Relaxed surfaces of VNbC2 (R-3m)

Miller indices refer to the conventional cell with roughly a = 3.1 Å, c = 14.9 Å. A slab's termination, or an adsorbate's site, needn't be the most stable one. Unless it was free, the lattice is the bulk crystal's, which may come from another functional.

A (10-14) slab (8 C, 4 Nb and 4 V atoms), relaxed in r2SCAN:
16
Lattice="3.0696 0 0 0 6.0966 0 0 0 21.3559" pbc="T T F"
C 0 0.013 7.424
C 0 3.193 7.391
Nb 1.535 1.589 7.525
V 1.535 4.671 7.622
C 1.535 4.727 9.513
C 1.535 1.551 9.589
V 0 0.109 9.656
Nb 0 3.125 9.655
V 1.535 1.62 11.7
Nb 1.535 4.701 11.701
C 0 0.178 11.767
C 0 3.099 11.843
V 0 3.155 13.734
Nb 0 0.141 13.831
C 1.535 1.717 13.932
C 1.535 4.633 13.965

A (10-14) slab with H added as an adsorbate (16 C, 1 H, 8 Nb and 8 V atoms), relaxed in r2SCAN with the first 16 atoms held:
33
Lattice="-6.1392 0 0 -3.0696 -6.0966 0 0 0 21.3559" pbc="T T F"
C -6.139 -2.904 6.141
C -3.07 -2.904 6.141
C -6.139 -6.084 6.174
C -3.07 -6.084 6.174
Nb -7.674 -4.508 6.275
Nb -4.604 -4.508 6.275
V -4.604 -1.426 6.372
V -1.535 -1.426 6.372
C -7.674 -4.546 8.339
C -4.604 -4.546 8.339
C -4.604 -1.369 8.263
C -1.535 -1.369 8.263
V -6.139 -5.988 8.406
V -3.07 -5.988 8.406
Nb -6.139 -2.972 8.405
Nb -3.07 -2.972 8.405
V -7.678 -4.471 10.439
V -4.606 -4.474 10.441
Nb -4.601 -1.393 10.442
C -6.133 -5.921 10.504
C -3.07 -5.92 10.503
Nb -1.527 -1.42 10.455
C -6.13 -3.007 10.588
C -3.076 -3 10.587
V -6.082 -2.982 12.467
V -3.14 -2.955 12.469
Nb -6.149 -5.945 12.561
Nb -3.037 -5.912 12.553
C -7.667 -4.389 12.704
C -4.606 -4.37 12.668
C -4.608 -1.468 12.715
C -1.548 -1.454 12.886
H -1.274 -1.867 13.889

A (10-14) slab (16 C, 8 Nb and 8 V atoms), relaxed in HSE06+D4 with the first 16 atoms held:
32
Lattice="-6.1392 0 0 -3.0696 -6.0966 0 0 0 21.3559" pbc="T T F"
C -6.139 -2.904 6.141
C -3.07 -2.904 6.141
C -6.139 -6.084 6.174
C -3.07 -6.084 6.174
Nb -7.674 -4.508 6.275
Nb -4.604 -4.508 6.275
V -4.604 -1.426 6.372
V -1.535 -1.426 6.372
C -7.674 -4.546 8.339
C -4.604 -4.546 8.339
C -4.604 -1.369 8.263
C -1.535 -1.369 8.263
V -6.139 -5.988 8.406
V -3.07 -5.988 8.406
Nb -6.139 -2.972 8.405
Nb -3.07 -2.972 8.405
V -7.674 -4.512 10.398
V -4.604 -4.512 10.398
Nb -4.604 -1.374 10.412
Nb -1.535 -1.374 10.412
C -6.139 -5.917 10.465
C -3.07 -5.917 10.465
C -6.139 -2.998 10.563
C -3.07 -2.998 10.563
V -6.139 -2.947 12.406
V -3.07 -2.947 12.406
Nb -6.139 -5.959 12.51
Nb -3.07 -5.959 12.51
C -7.674 -4.382 12.601
C -4.604 -4.382 12.601
C -4.604 -1.464 12.647
C -1.535 -1.464 12.647

A (10-14) slab with H added as an adsorbate (16 C, 1 H, 8 Nb and 8 V atoms), relaxed in HSE06+D4 with the first 16 atoms held:
33
Lattice="-6.1392 0 0 -3.0696 -6.0966 0 0 0 21.3559" pbc="T T F"
C -6.139 -2.904 6.141
C -3.07 -2.904 6.141
C -6.139 -6.084 6.174
C -3.07 -6.084 6.174
Nb -7.674 -4.508 6.275
Nb -4.604 -4.508 6.275
V -4.604 -1.426 6.372
V -1.535 -1.426 6.372
C -7.674 -4.546 8.339
C -4.604 -4.546 8.339
C -4.604 -1.369 8.263
C -1.535 -1.369 8.263
V -6.139 -5.988 8.406
V -3.07 -5.988 8.406
Nb -6.139 -2.972 8.405
Nb -3.07 -2.972 8.405
C -3.07 -5.951 10.447
C -6.132 -5.907 10.448
V -7.782 -4.486 10.392
V -4.488 -4.494 10.385
Nb -4.608 -1.381 10.399
Nb -1.515 -1.425 10.43
C -3.078 -2.974 10.541
C -6.123 -3.035 10.556
V -6.073 -3.007 12.38
V -3.148 -2.956 12.393
Nb -6.144 -5.943 12.467
Nb -3.029 -5.919 12.491
C -7.668 -4.392 12.622
C -4.596 -4.373 12.579
C -4.606 -1.478 12.646
C -1.556 -1.448 12.787
H -1.224 -1.895 13.757
